Relaxed surfaces of BeSiP2 (C222)

Miller indices refer to the conventional cell with roughly a = 5.1 Å, b = 15.3 Å, c = 5.1 Å. A slab's termination, or an adsorbate's site, needn't be the most stable one. Unless it was free, the lattice is the bulk crystal's, which may come from another functional.

A (101) slab (18 Be, 36 P and 18 Si atoms), relaxed in r2SCAN:
72
Lattice="7.2342 0 0 0 15.2999 0 0 0 22.8898" pbc="T T F"
P 5.349 1.299 6.74
P 1.735 6.421 6.69
P 5.476 11.504 6.684
P 1.802 1.31 6.785
P 5.439 6.393 6.821
P 1.805 11.498 6.822
Be 3.603 0.24 7.315
Si 7.139 0.297 7.328
Be 0.033 5.336 7.313
Si 3.504 5.42 7.336
Si 3.721 10.495 7.35
Be 7.2 10.456 7.307
Be 5.439 2.453 8.646
Be 1.816 7.535 8.643
Be 5.382 12.614 8.64
Si 1.802 2.481 8.699
P 3.679 3.726 8.746
P 7.174 3.752 8.709
Si 5.443 7.595 8.706
P 0.079 8.848 8.665
Si 1.79 12.697 8.707
P 3.665 13.944 8.703
P 3.563 8.833 8.807
P 7.122 13.91 8.755
P 5.445 1.219 10.458
Be 3.629 5.035 10.54
P 1.86 6.298 10.467
P 5.38 11.396 10.465
Be 7.203 15.241 10.539
P 1.745 1.213 10.587
Si 7.218 5.034 10.573
P 5.367 6.33 10.592
Si 0.009 10.116 10.552
Be 3.602 10.151 10.568
P 1.841 11.429 10.593
Si 3.601 15.225 10.566
Be 1.805 2.501 12.322
Si 5.397 2.466 12.337
P 3.565 3.779 12.297
Si 1.805 7.575 12.324
P 3.662 8.863 12.302
Be 1.777 12.685 12.35
Si 5.422 12.683 12.317
P 0.039 13.98 12.298
P 0.027 3.747 12.425
Be 5.438 7.591 12.351
P 7.195 8.869 12.432
P 3.546 13.948 12.423
P 1.844 1.184 14.082
P 5.519 6.26 14.135
P 1.728 11.376 14.144
P 5.327 1.198 14.224
Si 3.616 5.047 14.183
P 1.741 6.294 14.186
Si 3.605 10.131 14.191
Be 7.201 10.103 14.244
P 5.467 11.401 14.181
Be 3.59 15.185 14.247
Si 7.197 15.245 14.184
Be 0.024 4.964 14.25
Si 1.685 2.846 15.54
Be 5.441 2.806 15.583
Be 1.803 7.89 15.574
Si 5.501 7.947 15.562
Be 5.373 12.985 15.577
Si 1.902 13.07 15.554
P 3.602 3.848 16.068
P 0.057 8.949 16.15
P 3.605 8.96 16.105
P 7.201 14.043 16.069
P 7.165 3.854 16.206
P 3.671 14.07 16.199

A (110) slab (18 Be, 36 P and 18 Si atoms), relaxed in r2SCAN:
72
Lattice="8.0667 0 0 0 10.2247 0 0 0 28.282" pbc="T T F"
P 3.568 8.38 6.997
P 1.692 1.404 7.476
P 2.137 6.657 7.471
Be 0.247 0.036 7.566
Be 5.319 7.823 8.04
Be 5.203 3.179 8.212
P 7.206 3.925 8.306
P 7.212 8.792 8.422
Si 3.526 4.897 8.451
Si 3.101 10.081 8.459
P 4.791 1.263 9.121
Si 0.75 2.588 9.211
Si 0.978 7.558 9.27
P 4.893 6.375 9.452
Si 6.448 0.025 10.077
P 2.403 3.834 10.144
Si 6.573 5.081 10.109
P 2.4 8.963 10.271
Be 4.009 2.531 10.84
P 0.012 1.309 10.941
P 0.109 6.383 10.985
Be 4.035 7.686 10.953
P 5.659 3.737 11.688
Be 1.652 5.086 11.728
P 5.657 8.903 11.706
Be 1.575 0.026 11.755
P 3.215 1.289 12.431
Be 7.238 2.538 12.537
P 3.221 6.39 12.471
Be 7.287 7.677 12.497
Si 4.839 0.005 13.341
P 0.786 3.809 13.261
Si 4.864 5.089 13.308
P 0.784 8.941 13.28
Si 2.44 2.554 14.128
P 6.48 6.446 14.108
P 6.458 1.333 14.174
Si 2.431 7.666 14.154
Si 0.032 5.117 14.941
P 4.087 3.828 15.002
P 4.086 8.922 15.021
Si 0.008 10.202 14.974
Be 5.7 7.65 15.745
P 1.651 1.278 15.811
Be 5.652 2.565 15.786
P 1.657 6.401 15.851
Be 3.297 5.138 16.527
P 7.281 3.79 16.576
P 7.279 8.849 16.594
Be 3.219 10.198 16.554
P 4.763 1.271 17.297
Be 0.837 2.573 17.329
P 4.86 6.421 17.341
Be 0.863 7.643 17.442
P 2.471 3.851 18.011
P 2.469 8.946 18.138
Si 6.491 5.137 18.205
Si 6.365 10.193 18.173
P 8.046 1.262 18.83
Si 3.894 2.446 19.012
Si 4.121 7.701 19.071
P 0.081 6.375 19.161
Si 1.771 4.969 19.823
Si 1.345 10.01 19.831
P 5.727 3.68 19.86
P 5.733 9.038 19.976
Be 7.736 8.291 20.07
Be 7.62 2.711 20.242
Be 4.625 5.149 20.716
P 2.735 1.544 20.811
P 3.18 6.516 20.806
P 1.303 3.268 21.285

A (130) slab (9 Be, 18 P and 9 Si atoms), relaxed in r2SCAN with the first 12 atoms held:
36
Lattice="5.1123 0 0 0 10.8383 0 0 0 22.8622" pbc="T T F"
P 1.341 0.02 10.526
Be 2.556 1.818 10.534
P 1.29 3.575 10.473
Si 2.556 5.439 10.526
Be 2.556 9.06 10.518
P 1.29 7.302 10.579
Si 0 0.02 12.339
P 3.771 1.832 12.332
Si 0 3.645 12.326
Be 0 7.252 12.332
P 3.823 9.004 12.275
P 3.823 5.499 12.389
P 1.186 3.686 6.758
P 1.236 7.243 6.806
P 1.195 10.836 6.804
Be 2.236 5.446 7.291
Be 2.234 9.024 7.321
Si 2.178 1.901 7.353
Si 0.051 7.231 8.63
Si 5.102 0.003 8.686
Be 0.031 3.625 8.657
P 3.856 5.374 8.67
P 3.793 9.03 8.741
P 3.86 1.885 8.79
P 1.354 7.189 14.073
P 1.302 0.109 14.216
Be 2.616 1.845 14.19
P 1.364 3.633 14.152
Be 2.572 5.426 14.165
Si 2.574 9.092 14.164
Si 4.808 7.238 15.492
Be 4.804 0.066 15.586
Si 4.769 3.548 15.558
P 3.735 5.431 16.135
P 3.746 9.077 16.096
P 3.71 1.796 16.168
